Relaxed structures from a DFT study of the etch step (*O)3Si(OCH3) + H2O(g) → (*O)3Si(OH) + CH3OH(g) (H2O replacing OCH3) on α-cristobalite SiO2(101) with 4.9 single silanols per nm²

They can include metastable forms, forms that only their symmetry keeps from distorting, and reference structures, such as a clean host or a free molecule. Many lattices were held, and may come from another functional. Learned potentials proposed many of the starting structures, and made any amorphous part.

A slab (1 C, 20 H, 65 O and 32 Si atoms), relaxed in r2SCAN+rVV10 with the first 40 atoms held:
118
Lattice="12.8567 0 0 -2.0524 12.6918 0 0 0 25" pbc="T T F"
H 7.08 2.814 6
H 3.353 5.987 6
H -0.375 9.16 6
H 8.755 12.333 6
H 1.73 0.184 6.474
H 10.859 3.357 6.474
H 7.132 6.53 6.474
H 3.405 9.703 6.474
O 5.86 1.102 7.332
O 2.133 4.275 7.332
O 11.262 7.448 7.332
O 7.535 10.621 7.332
Si 6.589 2.542 7.355
Si 2.862 5.715 7.355
Si -0.866 8.888 7.355
Si 8.264 12.061 7.355
Si 2.254 0.295 7.843
O 9.267 0.518 7.774
Si 11.383 3.467 7.843
O 5.539 3.691 7.774
Si 7.656 6.64 7.843
O 1.812 6.864 7.774
Si 3.929 9.813 7.843
O 10.941 10.037 7.774
O 0 2.816 7.898
O 9.129 5.989 7.898
O 5.402 9.162 7.898
O 1.675 12.335 7.898
Si 5.232 0.017 8.345
O 2.383 1.84 8.29
Si 1.505 3.19 8.345
O 11.512 5.013 8.29
Si 10.634 6.363 8.345
O 7.785 8.186 8.29
Si 6.907 9.536 8.345
O 4.058 11.358 8.29
O 7.806 2.577 8.414
O 4.078 5.75 8.414
O 0.351 8.923 8.414
O 9.481 12.096 8.414
Si 9.108 1.721 8.843
Si 5.377 4.891 8.85
Si 10.776 11.239 8.848
O 10.409 2.677 8.865
O 6.68 5.846 8.866
Si 1.65 8.065 8.854
O 2.952 9.022 8.868
O -0.771 12.188 8.868
O 5.276 0.626 9.842
O 1.562 3.827 9.826
O 10.656 7.009 9.825
O 6.903 10.168 9.831
O 8.931 1.127 10.332
O 5.182 4.286 10.335
O 10.535 10.682 10.344
O 1.451 7.49 10.352
O 0.167 2.094 11.205
Si 4.653 0.359 11.302
Si 0.917 3.529 11.268
O 9.24 5.342 11.258
Si 10.028 6.755 11.289
O 5.515 8.507 11.32
Si 6.306 9.916 11.31
O 1.824 11.632 11.294
O 3.612 1.549 11.647
O -0.126 4.702 11.63
O 9.023 7.955 11.67
O 5.303 11.125 11.705
Si 9.476 1.359 11.837
Si 5.728 4.494 11.846
Si -1.752 10.831 11.849
Si 1.972 7.632 11.88
O -0.286 10.167 11.927
O 10.935 0.7 12.046
O 7.19 3.838 12.03
O 3.451 7.019 12.048
O 9.618 2.923 12.194
O 5.853 6.053 12.213
Si 12.475 1.067 12.336
Si 8.717 4.26 12.348
O 2.067 9.185 12.336
Si 1.221 10.558 12.349
O -1.58 12.387 12.284
O 5.805 0.387 12.438
O 2.077 3.523 12.399
O 11.223 6.737 12.379
Si 4.988 7.408 12.402
O 7.512 9.957 12.382
O 8.434 0.621 12.823
Si 3.431 2.714 12.754
O 4.692 3.714 12.829
Si -0.342 5.847 12.76
O 0.951 6.818 12.837
Si 8.817 9.097 12.808
Si 5.124 12.302 12.803
O 10.107 10.072 12.86
O -0.227 1.78 13.8
O 8.806 4.858 13.85
O 5.237 7.924 13.903
O 1.338 11.131 13.868
H 1.155 12.062 14.037
H 0.633 1.686 14.228
O 3.193 1.976 14.198
O -0.669 5.138 14.187
H 9.674 5.098 14.196
H -0.463 4.199 14.258
O 8.619 8.483 14.289
O 4.949 11.728 14.315
H 4.561 8.482 14.378
H 7.787 8.022 14.452
H 3.824 10.392 14.831
H 3.755 2.248 14.929
H 6.474 10.413 14.865
H 2.616 9.465 14.958
H 6.843 12.146 15.089
O 3.557 9.514 15.164
C 6.066 11.383 15.158
H 5.693 11.326 16.181

A slab (16 H, 64 O and 32 Si atoms), relaxed in r2SCAN+rVV10 with the first 40 atoms held:
112
Lattice="12.8567 0 0 -2.0524 12.6918 0 0 0 25" pbc="T T F"
H 7.08 2.814 6
H 3.353 5.987 6
H -0.375 9.16 6
H 8.755 12.333 6
H 1.73 0.184 6.474
H 10.859 3.357 6.474
H 7.132 6.53 6.474
H 3.405 9.703 6.474
O 5.86 1.102 7.332
O 2.133 4.275 7.332
O 11.262 7.448 7.332
O 7.535 10.621 7.332
Si 6.589 2.542 7.355
Si 2.862 5.715 7.355
Si -0.866 8.888 7.355
Si 8.264 12.061 7.355
Si 2.254 0.295 7.843
O 9.267 0.518 7.774
Si 11.383 3.467 7.843
O 5.539 3.691 7.774
Si 7.656 6.64 7.843
O 1.812 6.864 7.774
Si 3.929 9.813 7.843
O 10.941 10.037 7.774
O 0 2.816 7.898
O 9.129 5.989 7.898
O 5.402 9.162 7.898
O 1.675 12.335 7.898
Si 5.232 0.017 8.345
O 2.383 1.84 8.29
Si 1.505 3.19 8.345
O 11.512 5.013 8.29
Si 10.634 6.363 8.345
O 7.785 8.186 8.29
Si 6.907 9.536 8.345
O 4.058 11.358 8.29
O 7.806 2.577 8.414
O 4.078 5.75 8.414
O 0.351 8.923 8.414
O 9.481 12.096 8.414
Si 1.646 8.065 8.85
Si 9.106 1.72 8.855
O 10.409 2.674 8.865
Si 5.378 4.893 8.855
O 6.681 5.848 8.867
O 2.956 9.014 8.868
Si 10.782 11.239 8.853
O -0.773 12.195 8.865
O 5.263 0.656 9.825
O 1.538 3.835 9.821
O 10.656 7.006 9.822
O 6.933 10.142 9.841
O 1.399 7.491 10.339
O 8.914 1.156 10.359
O 5.176 4.338 10.361
O 10.601 10.67 10.352
O 0.073 2.155 11.208
O 9.194 5.337 11.224
O 1.787 11.642 11.224
Si 4.597 0.383 11.264
Si 0.858 3.572 11.254
Si 9.983 6.755 11.262
O 5.46 8.511 11.295
Si 6.285 9.909 11.298
O 3.556 1.573 11.599
O -0.166 4.772 11.588
O 8.969 7.961 11.605
O 5.279 11.135 11.612
Si 9.389 1.366 11.895
Si 5.641 4.516 11.903
Si 1.904 7.665 11.865
Si 11.077 10.882 11.888
O 3.373 7.016 12.015
O 10.863 0.759 12.135
O 7.122 3.925 12.13
O -0.306 10.273 12.132
O 9.499 2.931 12.284
O 5.731 6.071 12.349
O 2.052 9.221 12.276
O -1.663 12.449 12.269
O 5.754 0.416 12.394
Si 12.411 1.134 12.364
O 2.015 3.578 12.386
Si 8.667 4.312 12.372
O 11.145 6.758 12.387
Si 4.887 7.448 12.371
O 7.438 9.913 12.43
Si 1.247 10.62 12.372
Si 3.327 2.7 12.742
Si -0.4 5.884 12.746
O 8.342 0.577 12.844
O 4.602 3.693 12.835
O 0.875 6.878 12.837
Si 8.781 9.07 12.781
O 10.022 10.108 12.828
Si 5.031 12.257 12.754
O -0.216 1.853 13.813
O 8.865 5.028 13.825
O 5.017 8.194 13.817
O 1.489 11.322 13.825
H 0.685 1.796 14.163
O 2.973 1.977 14.159
H 9.768 5.019 14.176
O -0.746 5.143 14.153
H 8.599 7.387 14.23
O 8.628 8.351 14.221
H 2.398 11.28 14.158
O 4.684 11.533 14.172
H 3.318 1.087 14.298
H -0.442 4.232 14.258
H 5.108 10.683 14.342
H 5.082 7.647 14.604

A slab (16 H, 64 O and 32 Si atoms), relaxed in r2SCAN+rVV10 with the first 40 atoms held:
112
Lattice="12.8567 0 0 -2.0524 12.6918 0 0 0 25" pbc="T T F"
H 7.08 2.814 6
H 3.353 5.987 6
H -0.375 9.16 6
H 8.755 12.333 6
H 1.73 0.184 6.474
H 10.859 3.357 6.474
H 7.132 6.53 6.474
H 3.405 9.703 6.474
O 5.86 1.102 7.332
O 2.133 4.275 7.332
O 11.262 7.448 7.332
O 7.535 10.621 7.332
Si 6.589 2.542 7.355
Si 2.862 5.715 7.355
Si -0.866 8.888 7.355
Si 8.264 12.061 7.355
Si 2.254 0.295 7.843
O 9.267 0.518 7.774
Si 11.383 3.467 7.843
O 5.539 3.691 7.774
Si 7.656 6.64 7.843
O 1.812 6.864 7.774
Si 3.929 9.813 7.843
O 10.941 10.037 7.774
O 0 2.816 7.898
O 9.129 5.989 7.898
O 5.402 9.162 7.898
O 1.675 12.335 7.898
Si 5.232 0.017 8.345
O 2.383 1.84 8.29
Si 1.505 3.19 8.345
O 11.512 5.013 8.29
Si 10.634 6.363 8.345
O 7.785 8.186 8.29
Si 6.907 9.536 8.345
O 4.058 11.358 8.29
O 7.806 2.577 8.414
O 4.078 5.75 8.414
O 0.351 8.923 8.414
O 9.481 12.096 8.414
Si 5.379 4.895 8.849
Si 9.103 1.718 8.855
O 10.409 2.671 8.867
O 6.682 5.848 8.867
Si 1.65 8.067 8.851
O 2.955 9.021 8.866
Si 10.779 11.238 8.853
O -0.773 12.192 8.866
O 5.259 0.656 9.825
O 1.525 3.804 9.841
O 10.675 6.992 9.827
O 6.948 10.175 9.823
O 10.575 10.66 10.348
O 8.88 1.148 10.35
O 5.173 4.338 10.353
O 1.451 7.508 10.353
O 5.504 8.503 11.243
O 1.769 11.664 11.244
Si 4.61 0.386 11.27
O 0.11 2.129 11.292
Si 0.88 3.554 11.3
O 9.242 5.315 11.26
Si 10.032 6.732 11.279
Si 6.297 9.917 11.27
O 3.58 1.581 11.623
O 9.005 7.934 11.61
O 5.273 11.117 11.604
O -0.124 4.763 11.657
Si 9.398 1.314 11.878
Si 5.699 4.526 11.872
Si 1.967 7.685 11.877
Si 11.084 10.835 11.876
O 10.865 0.665 12.027
O 7.164 3.885 12.053
O 3.443 7.056 12.051
O -0.293 10.212 12.053
O 9.522 2.871 12.295
O 5.82 6.08 12.305
O 2.097 9.245 12.302
O -1.654 12.395 12.289
O 5.775 0.402 12.388
Si 12.386 1.068 12.378
O 2.054 3.542 12.422
Si 8.706 4.258 12.371
O 11.194 6.741 12.398
Si 4.975 7.455 12.364
O 7.46 9.917 12.392
Si 1.239 10.61 12.363
O 8.374 0.52 12.849
Si 3.406 2.723 12.752
O 4.659 3.737 12.834
Si -0.331 5.907 12.798
O 0.944 6.898 12.841
Si 8.781 9.054 12.762
O 10.064 10.033 12.84
Si 5.042 12.231 12.761
O 5.233 8.079 13.848
O 1.501 11.242 13.845
O 12.427 1.699 13.87
O 8.962 4.86 13.861
H 8.76 5.789 14.031
H 4.946 8.986 14.02
H 1.148 12.121 14.03
O 3.224 1.93 14.171
H 0.388 2.098 14.183
O 8.54 8.3 14.184
O 4.78 11.47 14.178
O -0.486 5.261 14.272
H 3.85 11.449 14.438
H 11.517 4.858 14.471
H 7.621 8.299 14.482
H 3.543 2.36 14.968
